Relaxed surfaces of KLiSc2Te4 (Cmcm)

Miller indices refer to the conventional cell with roughly a = 4.2 Å, b = 14.6 Å, c = 15.0 Å. A slab's termination, or an adsorbate's site, needn't be the most stable one. Unless it was free, the lattice is the bulk crystal's, which may come from another functional.

A (001) slab (4 K, 4 Li, 8 Sc and 16 Te atoms), relaxed in r2SCAN+rVV10:
32
Lattice="4.2813 0 0 0 14.2631 0 0 0 30.6205" pbc="T T F"
Li 0 2.497 7.569
Te 2.141 0.988 7.731
K 0 12.764 8.306
Te 0 3.915 9.845
Te 2.141 10.618 9.904
Sc 2.141 1.985 10.355
Sc 0 9.007 10.993
Te 0 14.234 11.543
Te 2.141 7.087 11.648
Sc 0 5.108 12.476
Sc 2.141 12.406 12.471
Te 2.141 3.224 13.051
Te 0 10.522 13.271
Li 2.141 4.791 15.143
K 0 1.629 15.245
Te 0 6.21 15.316
Te 2.141 13.342 15.304
K 2.141 8.76 15.375
Li 0 11.923 15.478
Te 2.141 3.39 17.35
Te 0 10.356 17.57
Sc 0 5.275 18.15
Sc 2.141 12.239 18.144
Te 0 14.218 18.973
Te 2.141 7.102 19.078
Sc 2.141 1.876 19.627
Sc 0 9.117 20.266
Te 0 3.487 20.716
Te 2.141 11.047 20.775
K 2.141 5.633 22.315
Te 0 8.12 22.889
Li 2.141 9.629 23.051

A (001) slab (2 K, 2 Li, 4 Sc and 8 Te atoms), relaxed in r2SCAN+rVV10 with the first 6 atoms held:
16
Lattice="4.2813 0 0 2.1406 7.1316 0 0 0 28.4199" pbc="T T F"
Te 0 0 11.545
Sc 4.281 5.247 12.53
Te 2.141 3.325 13.11
K 4.281 1.682 15.31
Li 2.141 4.763 15.31
Te 4.281 6.244 15.31
Te 2.141 1.052 7.741
Li 4.281 2.436 7.691
K 2.141 5.728 8.224
Te 4.281 3.804 9.963
Sc 2.141 1.858 10.502
Te 2.141 3.33 17.433
Sc 4.281 5.194 18.227
Te 2.141 7.062 19.154
Sc 2.141 1.969 19.815
Te 4.281 3.615 20.765

A (130) slab (8 K, 8 Li, 16 Sc and 32 Te atoms), relaxed in r2SCAN+rVV10 with the first 26 atoms held:
64
Lattice="9.5969 0 0 0 15.0605 0 0 0 28.2976" pbc="T T F"
Te 9.561 9.095 11.924
Te 9.561 13.496 11.924
Sc 6.7 8.515 12.228
Sc 6.7 14.076 12.228
Te 3.867 0 12.558
Te 3.867 7.53 12.558
Sc 1.035 0.984 12.888
Sc 1.035 6.546 12.888
Te 7.77 1.565 13.192
Te 7.77 5.966 13.192
Te 1.775 3.765 13.555
K 5.117 3.765 13.684
Li 5.627 11.295 14.143
Li 8.839 3.765 14.155
K 9.349 11.295 14.614
Te 3.094 11.295 14.743
Te 6.696 9.095 15.106
Te 6.696 13.496 15.106
Sc 3.835 8.515 15.41
Sc 3.835 14.076 15.41
Te 1.002 0 15.74
Te 1.002 7.53 15.74
Sc 7.767 0.984 16.069
Sc 7.767 6.546 16.069
Te 4.905 1.565 16.374
Te 4.905 5.966 16.374
Li 1.879 11.295 7.609
K 5.51 11.295 8.189
Te 8.915 11.295 8.22
Te 2.737 8.869 8.403
Te 2.737 13.721 8.403
Sc 9.558 8.533 9.217
Sc 9.558 14.058 9.217
Te 6.689 7.609 9.445
Te 6.689 14.981 9.445
Sc 3.909 0.888 9.845
Te 4.586 3.765 9.787
Sc 3.909 6.642 9.845
Te 1.032 1.575 10.012
Te 1.032 5.955 10.012
K 7.91 3.765 10.218
Li 8.48 11.295 10.844
Li 2.202 3.765 10.915
K 2.639 11.295 11.248
Te 5.969 11.295 11.553
Te 8.497 3.765 16.745
K 2.23 3.765 17.05
Li 2.667 11.295 17.383
Li 5.986 3.765 17.454
K 6.556 11.295 18.08
Te 3.838 9.105 18.285
Te 3.838 13.486 18.285
Sc 0.961 8.418 18.453
Te 0.284 11.295 18.511
Sc 0.961 14.173 18.453
Te 7.778 0.079 18.852
Te 7.778 7.451 18.852
Sc 4.908 1.003 19.08
Sc 4.908 6.527 19.08
Te 2.133 1.339 19.895
Te 2.133 6.191 19.895
Te 5.551 3.765 20.077
K 8.957 3.765 20.109
Li 2.991 3.765 20.688

A (110) slab (6 K, 6 Li, 12 Sc and 24 Te atoms), relaxed in r2SCAN+rVV10 with the first 16 atoms held:
48
Lattice="7.4459 0 0 0 15.0605 0 0 0 27.3511" pbc="T T F"
Te 6.45 11.295 11.881
Sc 7.404 8.515 12.167
Sc 7.404 14.076 12.167
Te 1.338 1.565 12.581
Te 1.338 5.966 12.581
Li 2.716 3.765 12.995
K 3.373 11.295 13.192
Te 4.984 0 13.676
Te 4.984 7.53 13.676
K 6.596 3.765 14.159
Li 7.253 11.295 14.356
Te 1.185 9.095 14.77
Te 1.185 13.496 14.77
Sc 2.564 0.984 15.184
Sc 2.564 6.546 15.184
Te 3.518 3.765 15.471
Te 0.928 11.295 7.518
Te 2.596 1.305 8.266
Te 2.596 6.226 8.266
Li 3.694 3.765 8.506
Sc 1.109 8.545 8.557
Sc 1.109 14.046 8.557
K 4.833 11.295 8.792
Te 6.175 7.698 9.658
Te 6.175 14.893 9.658
K 0.425 3.765 9.825
Li 1.017 11.295 10.206
Te 2.524 9.201 10.822
Te 2.524 13.39 10.822
Sc 3.731 0.973 10.975
Sc 3.731 6.557 10.975
Te 4.668 3.765 11.062
Te 5.301 11.295 16.289
Sc 6.238 8.504 16.376
Sc 6.238 14.087 16.376
Te 7.445 1.671 16.529
Te 7.445 5.859 16.529
Li 1.506 3.765 17.145
K 2.097 11.295 17.526
Te 3.794 0.168 17.693
Te 3.794 7.363 17.693
K 5.136 3.765 18.559
Sc 1.413 1.015 18.794
Sc 1.413 6.515 18.794
Li 6.274 11.295 18.845
Te 7.372 8.835 19.085
Te 7.372 13.756 19.085
Te 1.594 3.765 19.833

A (021) slab (8 K, 8 Li, 16 Sc and 32 Te atoms), relaxed in r2SCAN+rVV10 with the first 18 atoms held:
64
Lattice="8.5625 0 0 2.1406 16.6636 0 0 0 28.4509" pbc="T T F"
Sc 2.141 12.993 12.101
Sc 6.422 12.993 12.101
Sc 4.281 4.748 12.284
Sc 8.563 4.748 12.284
Te 2.141 6.095 13.774
Te 6.422 6.095 13.774
K 2.141 0.369 14.135
K 6.422 0.369 14.135
Te 4.281 12.91 14.225
Te 8.563 12.91 14.225
K 4.281 8.787 14.316
K 8.563 8.787 14.316
Te 4.281 3.061 14.677
Te 8.563 3.061 14.677
Sc 2.141 4.408 16.167
Sc 6.422 4.408 16.167
Sc 2.141 12.827 16.35
Sc 6.422 12.827 16.35
K 2.142 6.505 7.55
Te 2.141 9.821 8.018
Te 2.138 0.682 8.136
Te 6.425 0.934 8.118
K 6.423 4.56 8.335
Sc 4.229 1.344 9.915
Sc 8.615 1.344 9.919
Li 8.573 15.408 9.904
Te 8.521 6.748 10.047
Li 4.273 15.35 10.007
Te 4.322 6.749 10.051
Sc 4.031 9.837 10.088
Sc 8.812 9.85 10.084
Te 4.276 12.681 10.106
Te 8.568 12.702 10.102
Te 2.141 3.122 11.081
Te 6.422 2.966 11.318
Li 2.137 7.347 11.421
Li 6.425 7.412 11.46
Te 2.126 15.859 11.702
Te 6.437 15.863 11.69
Te 6.425 10.027 11.773
Te 2.138 10.013 12.143
Te 2.143 15.807 16.308
Te 2.155 9.961 16.749
Te 6.419 15.793 16.678
Te 6.407 9.957 16.761
Li 4.278 1.744 16.991
Li 8.566 1.81 17.03
Te 4.281 6.19 17.133
Te 8.562 6.034 17.37
Te 4.276 13.118 18.349
Te 8.568 13.139 18.345
Te 2.182 2.408 18.404
Te 6.381 2.407 18.4
Li 8.571 10.47 18.444
Sc 4.031 15.97 18.367
Sc 8.813 15.983 18.363
Sc 2.088 7.812 18.532
Sc 6.474 7.813 18.536
Li 4.271 10.412 18.547
K 4.28 4.596 20.116
Te 4.279 8.222 20.333
Te 8.565 8.475 20.315
Te 2.14 15.999 20.433
K 8.562 2.651 20.901

A (131) slab (8 K, 8 Li, 16 Sc and 32 Te atoms), relaxed in r2SCAN+rVV10 with the first 24 atoms held:
64
Lattice="9.5969 0 0 2.8649 15.3928 0 0 0 28.1823" pbc="T T F"
Sc 1.035 5.021 11.796
Te 1.775 2.163 11.874
K 5.117 2.136 12
Te 7.77 4.391 11.974
Te 9.561 12.02 12.289
Li 8.839 2.039 12.461
Sc 6.7 12.525 12.707
Te 3.867 13.42 13.233
Sc 10.631 14.315 13.759
Li 5.627 9.409 14.006
Te 7.77 14.82 14.177
Te 6.696 7.057 14.493
K 9.349 9.311 14.466
Te 3.094 9.285 14.593
Sc 3.835 6.426 14.67
Te 10.599 5.395 14.789
Sc 7.767 4.364 14.909
Te 8.507 1.505 14.986
K 2.253 1.478 15.113
Te 4.905 3.733 15.086
Te 6.696 11.363 15.402
Li 5.974 1.381 15.573
Sc 3.835 11.868 15.82
Te 10.599 12.763 16.346
Li 11.459 10.839 7.573
Te 2.729 8.346 7.898
Te 4.627 3.363 8.139
K 5.517 10.636 8.17
Te 8.918 10.71 8.244
K 7.831 3.295 8.66
Te 6.778 6.972 8.688
Sc 9.618 7.778 8.744
Te 1.063 5.089 8.901
Sc 3.966 5.902 8.887
Te 2.754 13.017 8.874
Li 2.42 2.784 9.316
Sc 9.557 13.139 9.753
Te 6.686 14.053 10.193
Li 8.471 10.1 10.786
Sc 3.936 14.785 10.811
Te 7.792 0.132 11.012
K 2.656 10.068 11.172
Te 9.631 7.796 11.54
Te 5.967 9.98 11.485
Sc 6.737 7.119 11.567
Te 3.869 6.079 11.758
Sc 7.746 13.689 16.918
Li 2.492 8.602 17.038
Te 4.862 14.277 17.274
Sc 10.543 5.714 17.643
Te 3.824 6.419 17.603
Sc 4.898 3.743 17.845
Te 7.768 4.694 17.817
K 6.607 8.439 17.809
Te 5.557 0.903 18.195
Te 3.832 10.416 18.328
Te 9.87 8.5 18.384
K 8.906 0.961 18.529
Te 2.116 3.28 18.608
Sc 10.651 11.353 18.846
Li 3.045 0.852 18.899
Te 7.789 12.167 19.391
Sc 4.903 12.604 19.494
Te 12.01 13.179 20.578
